Relaxed structures: Pm-3m KNiF3(100) on Fm-3m Ba2MgWO6(100)

1 cell of KNiF3(100) on 1 of Ba2MgWO6(100), with [01-1] along [011]; the film is strained by +1.6% and +1.6% in the plane and −0.6% along its normal. The learned potential PET-MAD placed the film on the substrate, for up to three pairs of terminations. DFT then relaxed up to 6 Å on each side of the interface, with the rest of the substrate held and the rest of the film rigid, and the same atoms of each slab alone.

The interface (10 Ba, 30 F, 10 K, 5 Mg, 10 Ni, 30 O and 5 W atoms), relaxed in r2SCAN+rVV10:
100
Lattice="5.7104 0 0 0 5.7104 0 0 0 51.2" pbc="T T F"
O 1.333 1.329 6.65
O 4.382 1.331 6.658
Mg 2.857 2.856 6.669
O 1.334 4.377 6.656
O 4.381 4.378 6.655
W 0.002 5.709 6.831
Ba 2.858 0.002 8.611
Ba 0.002 2.855 8.613
O 0.004 5.709 8.661
O 2.855 2.853 8.753
O 1.493 1.492 10.695
O 4.216 1.49 10.695
W 2.855 2.855 10.688
O 1.493 4.217 10.695
O 4.219 4.215 10.694
Mg 5.71 5.71 10.743
O 2.855 2.855 12.624
Ba 2.855 0 12.713
Ba 0 2.855 12.713
O 0 0 12.802
W 0 0 14.732
O 1.365 1.365 14.732
O 4.346 1.365 14.732
Mg 2.855 2.855 14.732
O 1.365 4.346 14.732
O 4.346 4.346 14.732
O 0 0 16.662
Ba 2.855 0 16.751
Ba 0 2.855 16.751
O 2.855 2.855 16.84
Mg 0 0 18.77
O 1.49 1.49 18.77
O 4.22 1.49 18.77
W 2.855 2.855 18.77
O 1.49 4.22 18.77
O 4.22 4.22 18.77
O 2.855 2.856 20.696
Ba 2.855 0 20.791
Ba 0 2.856 20.791
O 0 0 20.883
W 0 0.001 22.799
O 1.356 1.357 22.807
O 4.354 1.357 22.807
O 1.356 4.355 22.808
O 4.354 4.355 22.808
Mg 2.855 2.856 22.872
Ba 2.855 0.002 24.829
O 5.71 0.002 24.776
Ba 5.71 2.856 24.829
O 2.857 2.854 24.87
Ni 0 0.001 26.796
Ni 2.856 2.856 26.781
F 1.413 1.414 26.873
F 4.298 1.413 26.875
F 1.413 4.299 26.871
F 4.298 4.298 26.873
F 0.002 0 28.799
F 2.855 2.857 28.795
K 2.856 0 28.858
K 0.002 2.857 28.858
Ni 0.002 0.001 30.777
F 1.429 1.428 30.781
F 4.285 1.428 30.78
Ni 2.857 2.856 30.774
F 1.429 4.284 30.782
F 4.285 4.284 30.781
F 0.001 0.001 32.75
K 2.857 0.001 32.75
K 0.001 2.856 32.75
F 2.857 2.856 32.75
Ni 0.001 0.001 34.724
F 1.429 1.429 34.724
F 4.284 1.429 34.724
Ni 2.857 2.856 34.724
F 1.429 4.284 34.724
F 4.284 4.284 34.724
F 0.001 0.001 36.699
K 2.857 0.001 36.699
K 0.001 2.856 36.699
F 2.857 2.856 36.699
Ni 0.001 0.001 38.673
F 1.429 1.429 38.673
F 4.284 1.429 38.673
Ni 2.857 2.856 38.673
F 1.429 4.284 38.673
F 4.284 4.284 38.673
F 0.001 0.002 40.636
K 2.855 0.003 40.614
F 2.855 2.857 40.635
K 5.709 2.857 40.616
Ni 0.001 0.003 42.608
F 1.429 1.429 42.584
F 4.285 1.429 42.586
Ni 2.857 2.857 42.607
F 1.428 4.284 42.584
F 4.284 4.285 42.584
K 2.859 0.003 44.454
K 0.006 2.862 44.456
F 0 0.001 44.562
F 2.853 2.86 44.561

The strained slab of Pm-3m KNiF3(100) alone (30 F, 10 K and 10 Ni atoms), relaxed in r2SCAN+rVV10:
50
Lattice="5.7104 0 0 0 5.7104 0 0 0 32" pbc="T T F"
F 1.429 1.432 7.141
F 4.285 1.431 7.14
F 1.429 4.286 7.14
F 4.285 4.286 7.14
Ni 0.002 0.004 7.194
Ni 2.857 2.859 7.194
F 0.002 0.002 9.132
K 2.857 0.003 9.067
K 0.002 2.858 9.069
F 2.857 2.858 9.132
Ni 0.002 0.001 11.102
F 1.431 1.428 11.097
F 4.286 1.43 11.097
Ni 2.857 2.857 11.102
F 1.429 4.283 11.097
F 4.284 4.285 11.097
F 0.002 0.001 13.069
K 2.857 0.001 13.069
K 0.002 2.856 13.069
F 2.857 2.856 13.069
Ni 0.002 0.001 15.043
F 1.429 1.428 15.043
F 4.285 1.428 15.043
Ni 2.857 2.856 15.043
F 1.429 4.284 15.043
F 4.285 4.284 15.043
F 0.002 0.001 17.018
K 2.857 0.001 17.018
K 0.002 2.856 17.018
F 2.857 2.856 17.018
Ni 0.002 0.001 18.992
F 1.429 1.428 18.992
F 4.285 1.428 18.992
Ni 2.857 2.856 18.992
F 1.429 4.284 18.992
F 4.285 4.284 18.992
K 2.856 0.003 20.933
K 5.71 2.857 20.935
F 0.001 0.002 20.955
F 2.856 2.857 20.954
Ni 0.001 0.002 22.927
F 1.429 1.429 22.903
F 4.285 1.429 22.905
Ni 2.858 2.857 22.926
F 1.428 4.284 22.903
F 4.284 4.284 22.903
K 2.859 0.003 24.773
K 0.006 2.862 24.775
F 0 0.001 24.881
F 2.853 2.859 24.88

The interface (10 Ba, 30 F, 10 K, 5 Mg, 10 Ni, 30 O and 5 W atoms), relaxed in r2SCAN+rVV10:
100
Lattice="5.7104 0 0 0 5.7104 0 0 0 51.2" pbc="T T F"
O 5.702 5.709 6.566
Ba 0.002 2.854 6.75
Ba 2.865 0.004 6.75
O 2.856 2.852 6.779
Mg 0 0 8.611
O 1.496 1.495 8.704
O 4.215 1.493 8.706
W 2.856 2.856 8.709
O 1.496 4.214 8.703
O 4.217 4.213 8.703
O 2.856 2.855 10.642
Ba 2.857 0.002 10.737
Ba 0 2.856 10.737
O 0.001 5.708 10.83
W 0 0 12.752
O 1.365 1.365 12.752
O 4.346 1.365 12.752
Mg 2.855 2.855 12.752
O 1.365 4.346 12.752
O 4.346 4.346 12.752
O 0 0 14.682
Ba 2.855 0 14.771
Ba 0 2.855 14.771
O 2.855 2.855 14.859
Mg 0 0 16.79
O 1.49 1.49 16.79
O 4.22 1.49 16.79
W 2.855 2.855 16.79
O 1.49 4.22 16.79
O 4.22 4.22 16.79
O 2.855 2.855 18.72
Ba 2.855 0 18.808
Ba 0 2.855 18.808
O 0 0 18.897
W 0 0 20.831
O 1.364 1.362 20.828
O 4.347 1.364 20.828
Mg 2.855 2.855 20.789
O 1.363 4.346 20.828
O 4.346 4.347 20.828
O 0 0 22.762
Ba 2.855 0 22.87
Ba 0 2.856 22.87
O 2.855 2.855 22.885
W 2.855 2.855 24.735
Mg 0 0 24.898
O 1.515 1.515 24.855
O 4.196 1.515 24.856
O 1.515 4.196 24.855
O 4.196 4.196 24.855
F 0.004 0 26.87
K 2.855 0.001 26.888
K 0.001 2.856 26.89
F 2.856 2.856 26.866
F 1.434 1.431 28.849
F 4.282 1.43 28.848
F 1.434 4.278 28.85
F 4.282 4.279 28.848
Ni 0.003 5.71 28.833
Ni 2.858 2.855 28.856
K 0.003 2.852 30.813
F 2.859 2.853 30.82
F 0.002 5.71 30.811
K 2.86 5.71 30.813
F 1.431 1.425 32.786
F 4.286 1.425 32.786
Ni 2.859 2.853 32.786
F 1.431 4.281 32.786
F 4.286 4.281 32.786
Ni 0.003 5.708 32.786
K 0.003 2.853 34.761
F 2.859 2.853 34.761
F 0.003 5.708 34.761
K 2.859 5.708 34.761
F 1.431 1.425 36.735
F 4.286 1.425 36.735
Ni 2.859 2.853 36.735
F 1.431 4.281 36.735
F 4.286 4.281 36.735
Ni 0.003 5.708 36.735
K 0.003 2.853 38.709
F 2.859 2.853 38.709
F 0.003 5.708 38.709
K 2.859 5.708 38.709
F 1.431 1.426 40.675
F 4.285 1.425 40.675
Ni 2.86 2.853 40.665
F 1.43 4.28 40.676
F 4.287 4.28 40.674
Ni 0.003 5.709 40.665
F 2.857 2.853 42.626
F 0.003 5.709 42.627
K 2.86 0.003 42.687
K 0.005 2.856 42.689
Ni 0.003 0 44.549
Ni 2.86 2.856 44.548
F 1.431 1.428 44.654
F 4.285 1.426 44.656
F 1.429 4.282 44.656
F 4.286 4.284 44.654

The strained slab of Pm-3m KNiF3(100) alone (30 F, 10 K and 10 Ni atoms), relaxed in r2SCAN+rVV10:
50
Lattice="5.7104 0 0 0 5.7104 0 0 0 32" pbc="T T F"
F 2.857 2.855 7.099
F 0.001 5.71 7.099
K 0.003 2.855 7.247
K 2.858 5.71 7.247
F 1.43 1.426 9.089
F 4.285 1.426 9.089
Ni 2.857 2.854 9.057
F 1.429 4.281 9.089
F 4.285 4.281 9.089
Ni 0.002 5.709 9.057
F 2.858 2.853 11.041
F 0.003 5.708 11.041
K 0.003 2.853 11.066
K 2.858 5.708 11.066
F 1.431 1.425 13.009
F 4.287 1.425 13.009
Ni 2.859 2.852 13.009
F 1.431 4.28 13.009
F 4.287 4.28 13.009
Ni 0.004 5.707 13.009
K 0.004 2.852 14.984
F 2.859 2.852 14.984
F 0.004 5.707 14.984
K 2.859 5.707 14.984
F 1.431 1.425 16.958
F 4.287 1.425 16.958
Ni 2.859 2.852 16.958
F 1.431 4.28 16.958
F 4.287 4.28 16.958
Ni 0.004 5.707 16.958
K 0.004 2.852 18.932
F 2.859 2.852 18.932
F 0.004 5.707 18.932
K 2.859 5.707 18.932
F 1.431 1.425 20.898
F 4.285 1.423 20.898
Ni 2.86 2.852 20.887
F 1.431 4.279 20.899
F 4.287 4.279 20.897
Ni 0.004 5.708 20.888
F 2.857 2.853 22.849
K 2.861 0.002 22.909
K 0.005 2.855 22.912
F 0.004 5.708 22.85
Ni 2.861 2.855 24.771
Ni 0.004 5.709 24.772
F 1.431 1.427 24.876
F 4.285 1.425 24.879
F 1.429 4.28 24.879
F 4.286 4.283 24.877

The interface (10 Ba, 30 F, 10 K, 5 Mg, 10 Ni, 30 O and 5 W atoms), relaxed in r2SCAN+rVV10:
100
Lattice="5.7104 0 0 0 5.7104 0 0 0 51.84" pbc="T T F"
O 5.702 5.709 6.818
Ba 2.865 0.004 7.002
Ba 0.002 2.854 7.001
O 2.856 2.852 7.031
Mg 0 0 8.862
O 1.496 1.495 8.956
O 4.215 1.493 8.958
W 2.856 2.856 8.961
O 1.496 4.214 8.955
O 4.217 4.213 8.954
O 2.856 2.855 10.893
Ba 2.857 0.002 10.989
Ba 0 2.856 10.989
O 0.001 5.708 11.082
W 0 0 13.003
O 1.365 1.365 13.003
O 4.346 1.365 13.003
Mg 2.855 2.855 13.003
O 1.365 4.346 13.003
O 4.346 4.346 13.003
O 0 0 14.934
Ba 2.855 0 15.022
Ba 0 2.855 15.022
O 2.855 2.855 15.111
Mg 0 0 17.041
O 1.49 1.49 17.041
O 4.22 1.49 17.041
W 2.855 2.855 17.041
O 1.49 4.22 17.041
O 4.22 4.22 17.041
O 2.855 2.855 18.971
O 0 0 19.149
Ba 2.855 0 19.06
Ba 0 2.855 19.06
Mg 2.855 2.855 21.045
W 5.71 0 21.087
O 1.362 1.362 21.072
O 4.346 1.364 21.096
O 1.363 4.346 21.097
O 4.347 4.348 21.072
O 5.709 0.001 23.021
Ba 2.854 0.001 23.15
O 2.854 2.856 23.15
Ba 5.709 2.856 23.15
O 1.523 1.526 24.983
W 2.854 2.856 24.999
O 4.184 4.187 24.983
Mg 5.709 0.001 25.138
O 4.197 1.513 25.264
O 1.511 4.2 25.264
F 5.71 0.003 27.139
F 2.853 2.857 27.168
Ni 4.297 1.414 27.293
Ni 1.411 4.301 27.293
F 2.855 0.002 27.447
F 5.709 2.858 27.448
K 1.424 1.428 29.261
F 4.288 1.424 29.265
F 1.419 4.293 29.265
K 4.284 4.288 29.264
F 2.853 0.003 31.248
F 5.709 0.003 31.241
Ni 4.282 1.43 31.243
F 2.853 2.858 31.233
F 5.708 2.858 31.248
Ni 1.425 4.286 31.243
K 1.426 1.431 33.215
F 4.281 1.431 33.215
F 1.426 4.286 33.215
K 4.281 4.286 33.215
F 2.853 0.003 35.189
F 5.708 0.003 35.189
Ni 4.281 1.431 35.189
F 2.853 2.858 35.189
F 5.708 2.858 35.189
Ni 1.426 4.286 35.189
K 1.426 1.431 37.163
F 4.281 1.431 37.163
F 1.426 4.286 37.163
K 4.281 4.286 37.163
F 2.853 0.003 39.137
F 5.708 0.003 39.137
Ni 4.281 1.431 39.137
F 2.853 2.858 39.137
F 5.708 2.858 39.137
Ni 1.426 4.286 39.137
K 1.424 1.433 41.078
F 4.28 1.432 41.101
F 1.424 4.286 41.099
K 4.278 4.287 41.081
F 2.853 0.004 43.048
F 5.707 0.003 43.049
F 5.708 2.859 43.049
Ni 4.28 1.432 43.072
F 2.853 2.859 43.051
Ni 1.426 4.287 43.071
K 1.428 1.433 44.919
K 4.285 4.292 44.92
F 4.28 1.431 45.026
F 1.422 4.289 45.025
